Relaxed structures: Fm-3m BaS(100) on Fddd BaAu2P4(001)

7 cells of BaS(100) on 5 of BaAu2P4(001), with [001] along [100]; the film is strained by +2.0% and −0.5% in the plane and +0.0% along its normal. The learned potential PET-MAD placed the film on the substrate, for up to three pairs of terminations. DFT then relaxed up to 6 Å on each side of the interface, with the rest of the substrate held and the rest of the film rigid, and the same atoms of each slab alone.

The interface (50 Au, 67 Ba, 100 P and 42 S atoms), relaxed in r2SCAN+rVV10:
259
Lattice="-3.8524 5.2573 0 -19.8629 -10.5146 0 0 0 57.6" pbc="T T F"
Au -23.702 -5.269 6.655
Au -18.188 -5.269 6.655
Au -12.675 -5.269 6.655
Au -11.014 -0.011 6.655
Au -5.5 -0.011 6.655
P -18.032 -7.589 6.838
P -16.371 -2.332 6.838
P -10.857 -2.332 6.838
P -5.344 -2.332 6.838
P -3.683 2.925 6.838
P -19.99 -8.211 6.86
P -18.329 -2.954 6.86
P -12.816 -2.954 6.86
P -7.302 -2.954 6.86
P -5.641 2.303 6.86
Ba -20.946 -5.261 8.449
Ba -15.432 -5.261 8.449
Ba -13.771 -0.003 8.449
Ba -8.258 -0.003 8.449
Ba -2.744 -0.003 8.449
P -19.625 -8.806 10.203
P -18.434 -6.963 10.203
P -17.963 -3.549 10.203
P -12.45 -3.549 10.203
P -6.936 -3.549 10.203
P -16.773 -1.706 10.203
P -11.26 -1.706 10.203
P -5.746 -1.706 10.203
P -5.275 1.708 10.203
P -4.085 3.551 10.203
Au -21.786 -7.886 10.352
Au -16.272 -7.886 10.352
Au -14.611 -2.628 10.352
Au -9.098 -2.628 10.352
Au -7.436 2.629 10.352
Au -20.959 -5.257 12.059
Au -15.445 -5.257 12.059
Au -9.931 -5.257 12.059
Au -8.27 0 12.059
Au -2.757 0 12.059
P -19.272 -9.591 12.239
P -18.793 -6.181 12.239
P -13.279 -6.181 12.239
P -17.611 -4.333 12.239
P -12.097 -4.333 12.239
P -11.618 -0.924 12.239
P -6.104 -0.924 12.239
P -10.436 0.924 12.239
P -4.923 0.924 12.239
P -4.443 4.333 12.239
Ba -16.276 -7.886 13.951
Ba -14.614 -2.629 13.951
Ba -9.101 -2.629 13.951
Ba -7.44 2.629 13.951
Ba -1.926 2.629 13.951
P -19.261 -5.542 15.662
P -13.747 -5.542 15.662
P -22.656 -4.972 15.662
P -17.142 -4.972 15.662
P -11.629 -4.972 15.662
P -12.086 -0.285 15.662
P -6.573 -0.285 15.662
P -1.059 -0.285 15.662
P -9.968 0.285 15.662
P -4.454 0.285 15.662
Au -19.032 -7.886 15.843
Au -17.371 -2.629 15.843
Au -11.858 -2.629 15.843
Au -6.344 -2.629 15.843
Au -4.683 2.629 15.843
Au -16.276 -7.886 17.524
Au -14.614 -2.629 17.524
Au -9.101 -2.629 17.524
Au -7.44 2.629 17.524
Au -1.926 2.629 17.524
P -22.018 -5.542 17.705
P -16.504 -5.542 17.705
P -10.991 -5.542 17.705
P -19.899 -4.972 17.705
P -14.386 -4.972 17.705
P -9.329 -0.285 17.705
P -3.816 -0.285 17.705
P -12.725 0.285 17.705
P -7.211 0.285 17.705
P -1.698 0.285 17.705
Ba -19.032 -7.886 19.416
Ba -17.371 -2.629 19.416
Ba -11.858 -2.629 19.416
Ba -6.344 -2.629 19.416
Ba -4.683 2.629 19.416
P -21.549 -6.181 21.128
P -16.036 -6.181 21.128
P -20.367 -4.333 21.128
P -14.854 -4.333 21.128
P -9.34 -4.333 21.128
P -14.375 -0.924 21.128
P -8.861 -0.924 21.128
P -3.348 -0.924 21.128
P -7.679 0.924 21.128
P -2.166 0.924 21.128
Au -18.202 -5.257 21.308
Au -12.688 -5.257 21.308
Au -11.027 0 21.308
Au -5.513 0 21.308
Au 0 0 21.308
Au -19.032 -7.886 22.99
Au -17.371 -2.629 22.99
Au -11.858 -2.629 22.99
Au -6.344 -2.629 22.99
Au -4.683 2.629 22.99
P -16.866 -8.81 23.171
P -21.198 -6.962 23.171
P -15.684 -6.962 23.171
P -15.205 -3.553 23.171
P -9.692 -3.553 23.171
P -14.023 -1.705 23.171
P -8.51 -1.705 23.171
P -8.031 1.705 23.171
P -2.517 1.705 23.171
P -6.849 3.553 23.171
Ba -18.202 -5.257 24.882
Ba -12.688 -5.257 24.882
Ba -11.027 0 24.882
Ba -5.513 0 24.882
Ba 0 0 24.882
P -17.335 -8.171 26.593
P -20.73 -7.601 26.593
P -15.216 -7.601 26.593
P -15.674 -2.914 26.593
P -10.16 -2.914 26.593
P -13.555 -2.344 26.593
P -8.042 -2.344 26.593
P -8.499 2.344 26.593
P -2.985 2.344 26.593
P -6.381 2.914 26.593
Au -20.959 -5.257 26.774
Au -15.445 -5.257 26.774
Au -9.931 -5.257 26.774
Au -8.27 0 26.774
Au -2.757 0 26.774
Au -5.52 0.017 28.42
Au -18.065 -5.302 28.47
Au -11.069 0.12 28.497
Au -3.853 5.236 28.455
P -20.072 -8.205 28.632
Au -12.739 -5.237 28.578
P -18.433 -2.979 28.599
P -13.021 -2.906 28.641
P -5.285 -2.31 28.639
P -10.944 -2.213 28.614
P -5.74 2.356 28.641
P -3.615 2.905 28.629
P -17.943 -7.65 28.653
P -7.433 -2.807 28.68
P -16.36 -2.314 28.665
Ba -20.844 -5.406 30.141
Ba -2.835 0.052 30.266
Ba -8.007 0.448 30.543
Ba -13.712 -0.406 30.64
Ba -15.594 -6.189 30.862
P -10.746 -2.302 30.972
P -16.639 -2.743 31.438
Au -8.475 -2.79 31.566
Au -14.357 -3.287 31.826
P -19.868 -10.265 31.863
P -12.045 -3.761 31.893
P -4.636 2.093 31.996
P -18.645 -8.507 32.083
P -17.981 -4.22 32.102
P -3.117 3.534 32.197
P -10.159 1.864 32.306
Au -6.747 3.016 32.691
Au -20.196 -3.587 32.792
P -5.234 -1.57 32.824
Au -20.837 -7.602 32.854
Ba -17.919 -6.311 35.037
S -15.226 -4.731 35.004
Ba -8.345 -3.508 35.012
Ba -12.667 -2.779 35.049
Ba -17.115 -1.993 34.957
S -5.758 -1.301 35.006
Ba -3.326 0.722 35.02
S -10.715 -5.483 35.127
Ba -7.914 1.163 35.099
Ba -22.608 -5.376 35.159
S -10.183 -0.896 35.233
S -20.625 -7.978 35.343
S -19.866 -3.714 35.28
S -5.426 3.334 35.253
S -17.951 -6.336 38.238
Ba -10.832 -5.306 38.244
Ba -15.319 -4.54 38.2
S -8.261 -3.369 38.244
S -17.247 -1.924 38.207
S -3.313 0.534 38.24
S -7.738 1.186 38.237
S -22.503 -5.499 38.298
Ba -19.854 -3.693 38.327
S -12.775 -2.701 38.275
Ba -5.794 -1.433 38.291
Ba -10.262 -0.785 38.28
Ba -5.228 3.141 38.285
Ba -20.569 -8.133 38.361
S -20.513 -8.217 41.46
Ba -13.462 -7.09 41.46
Ba -17.951 -6.339 41.46
Ba -22.439 -5.588 41.46
S -10.9 -5.213 41.46
S -15.388 -4.462 41.46
S -19.877 -3.711 41.46
Ba -8.337 -3.335 41.46
Ba -12.826 -2.584 41.46
S -5.775 -1.457 41.46
S -10.264 -0.706 41.46
Ba -3.213 0.42 41.46
Ba -7.701 1.171 41.46
S -5.139 3.049 41.46
Ba -20.513 -8.217 44.653
S -13.462 -7.09 44.653
S -17.951 -6.339 44.653
S -22.439 -5.588 44.653
Ba -10.9 -5.213 44.653
Ba -15.388 -4.462 44.653
Ba -19.877 -3.711 44.653
S -8.337 -3.335 44.653
S -12.826 -2.584 44.653
Ba -5.775 -1.457 44.653
Ba -10.264 -0.706 44.653
S -3.213 0.42 44.653
S -7.701 1.171 44.653
Ba -5.139 3.049 44.653
S -20.51 -8.209 47.86
Ba -13.458 -7.086 47.853
Ba -17.946 -6.335 47.853
Ba -22.435 -5.584 47.853
S -10.897 -5.205 47.86
S -15.386 -4.454 47.86
S -19.874 -3.703 47.86
Ba -8.333 -3.331 47.853
Ba -12.822 -2.58 47.853
S -5.772 -1.45 47.86
S -10.261 -0.699 47.86
Ba -3.208 0.425 47.853
Ba -7.697 1.175 47.853
S -5.136 3.056 47.86
Ba -20.507 -8.216 50.98
S -13.457 -7.087 50.979
S -17.945 -6.336 50.979
S -22.434 -5.585 50.979
Ba -10.894 -5.212 50.98
Ba -15.383 -4.461 50.98
Ba -19.871 -3.71 50.98
S -8.332 -3.332 50.979
S -12.82 -2.581 50.979
Ba -5.769 -1.456 50.98
Ba -10.258 -0.705 50.98
S -3.207 0.423 50.979
S -7.696 1.174 50.979
Ba -5.133 3.05 50.98

The strained slab of Fm-3m BaS(100) alone (42 Ba and 42 S atoms), relaxed in r2SCAN+rVV10:
84
Lattice="-3.8524 5.2573 0 -19.8629 -10.5146 0 0 0 30.24" pbc="T T F"
S -20.515 -8.177 7.197
Ba -13.465 -7.055 7.194
Ba -17.95 -6.306 7.196
Ba -22.443 -5.551 7.191
S -10.902 -5.173 7.197
S -15.39 -4.424 7.197
S -19.883 -3.669 7.197
Ba -8.339 -3.3 7.193
Ba -12.827 -2.55 7.192
S -5.782 -1.416 7.198
S -10.268 -0.667 7.198
Ba -3.216 0.458 7.192
Ba -7.704 1.208 7.195
S -5.144 3.091 7.198
Ba -20.521 -8.179 10.324
S -13.471 -7.048 10.32
S -17.959 -6.298 10.319
S -22.446 -5.546 10.317
Ba -10.907 -5.175 10.322
Ba -15.393 -4.423 10.325
Ba -19.884 -3.673 10.323
S -8.345 -3.293 10.319
S -12.833 -2.542 10.318
Ba -5.783 -1.42 10.325
Ba -10.271 -0.669 10.324
S -3.222 0.462 10.318
S -7.71 1.213 10.319
Ba -5.146 3.088 10.323
S -20.522 -8.181 13.528
Ba -13.471 -7.055 13.528
Ba -17.96 -6.304 13.528
Ba -22.448 -5.553 13.528
S -10.909 -5.177 13.528
S -15.397 -4.426 13.528
S -19.886 -3.675 13.528
Ba -8.346 -3.299 13.528
Ba -12.835 -2.548 13.528
S -5.784 -1.422 13.528
S -10.272 -0.671 13.528
Ba -3.221 0.456 13.528
Ba -7.71 1.207 13.528
S -5.148 3.084 13.528
Ba -20.522 -8.181 16.722
S -13.471 -7.055 16.722
S -17.96 -6.304 16.722
S -22.448 -5.553 16.722
Ba -10.909 -5.177 16.722
Ba -15.397 -4.426 16.722
Ba -19.886 -3.675 16.722
S -8.346 -3.299 16.722
S -12.835 -2.548 16.722
Ba -5.784 -1.422 16.722
Ba -10.272 -0.671 16.722
S -3.221 0.456 16.722
S -7.71 1.207 16.722
Ba -5.148 3.084 16.722
S -20.519 -8.174 19.929
Ba -13.467 -7.05 19.922
Ba -17.955 -6.299 19.922
Ba -22.444 -5.548 19.922
S -10.906 -5.17 19.929
S -15.394 -4.418 19.929
S -19.883 -3.667 19.929
Ba -8.342 -3.295 19.922
Ba -12.83 -2.544 19.922
S -5.781 -1.414 19.929
S -10.27 -0.663 19.929
Ba -3.217 0.46 19.922
Ba -7.706 1.211 19.922
S -5.145 3.092 19.929
Ba -20.516 -8.18 23.049
S -13.466 -7.051 23.048
S -17.954 -6.3 23.048
S -22.443 -5.549 23.048
Ba -10.903 -5.176 23.049
Ba -15.392 -4.425 23.049
Ba -19.88 -3.674 23.049
S -8.341 -3.296 23.048
S -12.829 -2.545 23.048
Ba -5.778 -1.421 23.049
Ba -10.267 -0.67 23.049
S -3.216 0.459 23.048
S -7.705 1.21 23.048
Ba -5.142 3.085 23.049
